Relaxed surfaces of Ir7Cr3 (Amm2)

Miller indices refer to the conventional cell with roughly a = 4.3 Å, b = 13.5 Å, c = 4.7 Å. A slab's termination, or an adsorbate's site, needn't be the most stable one. Unless it was free, the lattice is the bulk crystal's, which may come from another functional.

A (100) slab (12 Cr and 28 Ir atoms), relaxed in r2SCAN with the first 20 atoms held:
40
Lattice="7.1607 0 0 -3.0751 8.8645 0 0 0 20.771" pbc="T T F"
Ir 4.031 0.545 5.975
Cr 6.637 1.474 5.958
Ir 2.111 2.362 5.978
Ir 4.584 3.268 5.954
Ir -0.003 4.157 5.958
Ir 2.494 4.977 5.975
Cr 5.099 5.906 5.958
Ir 0.573 6.795 5.978
Ir 3.046 7.7 5.954
Ir -1.54 8.589 5.958
Ir -0.008 0.022 8.06
Cr 2.537 0.892 8.06
Ir 5.074 1.78 8.06
Ir 0.543 2.671 8.06
Cr 3.091 3.528 8.06
Ir -1.546 4.454 8.06
Cr 1 5.325 8.06
Ir 3.536 6.212 8.06
Ir -0.994 7.103 8.06
Cr 1.553 7.961 8.06
Ir 4.067 0.567 10.189
Cr -0.503 1.476 10.201
Ir 2.061 2.359 10.193
Ir 4.615 3.253 10.211
Ir -0.019 4.128 10.189
Ir 2.53 4.999 10.189
Cr -2.041 5.909 10.201
Ir 0.524 6.791 10.193
Ir 3.077 7.685 10.211
Ir -1.557 8.56 10.189
Ir -0.005 0.038 12.342
Cr 2.518 0.906 12.343
Ir 5.156 1.774 12.322
Ir 0.479 2.641 12.315
Cr 3.124 3.555 12.335
Ir -1.543 4.47 12.342
Cr 0.981 5.338 12.343
Ir 3.619 6.206 12.322
Ir -1.059 7.073 12.315
Cr 1.587 7.987 12.335

A (100) slab (12 Cr and 28 Ir atoms), relaxed in r2SCAN with the first 20 atoms held:
40
Lattice="7.1607 0 0 -3.0751 8.8645 0 0 0 20.771" pbc="T T F"
Ir -0.005 0.041 5.918
Cr 2.52 0.908 5.917
Ir 5.161 1.781 5.944
Ir 0.481 2.642 5.95
Cr 3.128 3.558 5.927
Ir -1.542 4.473 5.918
Cr 0.983 5.34 5.917
Ir 3.623 6.213 5.944
Ir -1.057 7.074 5.95
Cr 1.59 7.991 5.927
Ir 4.068 0.56 8.06
Cr -0.507 1.468 8.06
Ir 2.079 2.353 8.06
Ir 4.611 3.267 8.06
Ir -0.021 4.142 8.06
Ir 2.53 4.992 8.06
Cr -2.045 5.9 8.06
Ir 0.542 6.785 8.06
Ir 3.074 7.699 8.06
Ir -1.558 8.574 8.06
Ir 7.152 0.02 10.199
Cr 2.535 0.9 10.204
Ir 5.082 1.784 10.192
Ir 0.554 2.676 10.183
Cr 3.089 3.522 10.21
Ir 5.615 4.453 10.199
Cr 0.998 5.332 10.204
Ir 3.544 6.216 10.192
Ir -0.984 7.108 10.183
Cr 1.552 7.954 10.21
Ir 4.035 0.548 12.283
Cr 6.643 1.478 12.301
Ir 2.112 2.366 12.282
Ir 4.587 3.269 12.307
Ir 0.001 4.157 12.298
Ir 2.497 4.981 12.283
Cr 5.106 5.91 12.301
Ir 0.575 6.798 12.282
Ir 3.049 7.701 12.307
Ir -1.536 8.589 12.298

A (100) slab with H added as an adsorbate (12 Cr, 1 H and 28 Ir atoms, net moment 0.3 μB), relaxed in r2SCAN with the first 20 atoms held:
41
Lattice="7.1607 0 0 -3.0751 8.8645 0 0 0 20.771" pbc="T T F"
Ir 4.031 0.545 5.975
Cr 6.637 1.474 5.958
Ir 2.111 2.362 5.978
Ir 4.584 3.268 5.954
Ir -0.003 4.157 5.958
Ir 2.494 4.977 5.975
Cr 5.099 5.906 5.958
Ir 0.573 6.795 5.978
Ir 3.046 7.7 5.954
Ir -1.54 8.589 5.958
Ir -0.008 0.022 8.06
Cr 2.537 0.892 8.06
Ir 5.074 1.78 8.06
Ir 0.543 2.671 8.06
Cr 3.091 3.528 8.06
Ir -1.546 4.454 8.06
Cr 1 5.325 8.06
Ir 3.536 6.212 8.06
Ir -0.994 7.103 8.06
Cr 1.553 7.961 8.06
Ir 4.069 0.572 10.193
Cr -0.507 1.467 10.175
Ir 2.051 2.36 10.194
Ir 4.618 3.254 10.215
Ir -0.016 4.113 10.196
Ir 2.529 4.997 10.188
Cr -2.037 5.911 10.207
Ir 0.53 6.793 10.199
Ir 3.085 7.691 10.215
Ir -1.553 8.562 10.189
Ir 0.006 0.048 12.338
Cr 2.537 0.898 12.341
Ir 5.175 1.791 12.313
Cr 3.143 3.558 12.332
Ir 5.601 4.482 12.34
Cr 0.989 5.36 12.348
Ir 3.632 6.22 12.313
Ir -1.049 7.08 12.315
Cr 1.6 8 12.333
Ir 0.498 2.648 12.395
H 1.452 3.681 13.377

A (100) slab with H added as an adsorbate (12 Cr, 1 H and 28 Ir atoms), relaxed in r2SCAN with the first 20 atoms held:
41
Lattice="7.1607 0 0 -3.0751 8.8645 0 0 0 20.771" pbc="T T F"
Ir -0.005 0.041 5.918
Cr 2.52 0.908 5.917
Ir 5.161 1.781 5.944
Ir 0.481 2.642 5.95
Cr 3.128 3.558 5.927
Ir -1.542 4.473 5.918
Cr 0.983 5.34 5.917
Ir 3.623 6.213 5.944
Ir -1.057 7.074 5.95
Cr 1.59 7.991 5.927
Ir 4.068 0.56 8.06
Cr -0.507 1.468 8.06
Ir 2.079 2.353 8.06
Ir 4.611 3.267 8.06
Ir -0.021 4.142 8.06
Ir 2.53 4.992 8.06
Cr -2.045 5.9 8.06
Ir 0.542 6.785 8.06
Ir 3.074 7.699 8.06
Ir -1.558 8.574 8.06
Ir -0.007 0.023 10.2
Cr 2.539 0.906 10.205
Ir 5.086 1.779 10.181
Ir 0.554 2.679 10.188
Cr 3.081 3.528 10.19
Ir 5.611 4.454 10.199
Cr 1.004 5.325 10.233
Ir 3.547 6.218 10.19
Ir -0.98 7.11 10.191
Cr 1.555 7.971 10.217
Ir 4.038 0.554 12.279
Cr -0.509 1.483 12.303
Ir 2.108 2.366 12.281
Ir 0.015 4.17 12.292
Ir 2.486 4.988 12.269
Cr -2.049 5.917 12.302
Ir 0.578 6.811 12.284
Ir 3.054 7.703 12.306
Ir -1.532 8.595 12.299
Ir 4.611 3.272 12.363
H 4.54 3.561 13.937

A (100) slab with H added as an adsorbate (12 Cr, 1 H and 28 Ir atoms, net moment 0.3 μB), relaxed in r2SCAN with the first 20 atoms held:
41
Lattice="7.1607 0 0 -3.0751 8.8645 0 0 0 20.771" pbc="T T F"
Ir 4.031 0.545 5.975
Cr 6.637 1.474 5.958
Ir 2.111 2.362 5.978
Ir 4.584 3.268 5.954
Ir -0.003 4.157 5.958
Ir 2.494 4.977 5.975
Cr 5.099 5.906 5.958
Ir 0.573 6.795 5.978
Ir 3.046 7.7 5.954
Ir -1.54 8.589 5.958
Ir -0.008 0.022 8.06
Cr 2.537 0.892 8.06
Ir 5.074 1.78 8.06
Ir 0.543 2.671 8.06
Cr 3.091 3.528 8.06
Ir -1.546 4.454 8.06
Cr 1 5.325 8.06
Ir 3.536 6.212 8.06
Ir -0.994 7.103 8.06
Cr 1.553 7.961 8.06
Ir 4.067 0.571 10.182
Cr -0.488 1.47 10.165
Ir 2.06 2.363 10.197
Ir 4.618 3.25 10.21
Ir -0.024 4.126 10.191
Ir 2.527 4.998 10.195
Cr -2.046 5.896 10.218
Ir 0.521 6.792 10.197
Ir 3.071 7.686 10.21
Ir -1.564 8.568 10.206
Ir -0.01 0.047 12.332
Cr 2.497 0.898 12.343
Ir 0.453 2.647 12.309
Cr 3.1 3.564 12.344
Ir -1.549 4.48 12.34
Cr 0.971 5.342 12.342
Ir 3.607 6.205 12.326
Ir -1.075 7.069 12.312
Cr 1.574 7.982 12.341
Ir 5.09 1.76 12.392
H 4.873 1.528 13.961
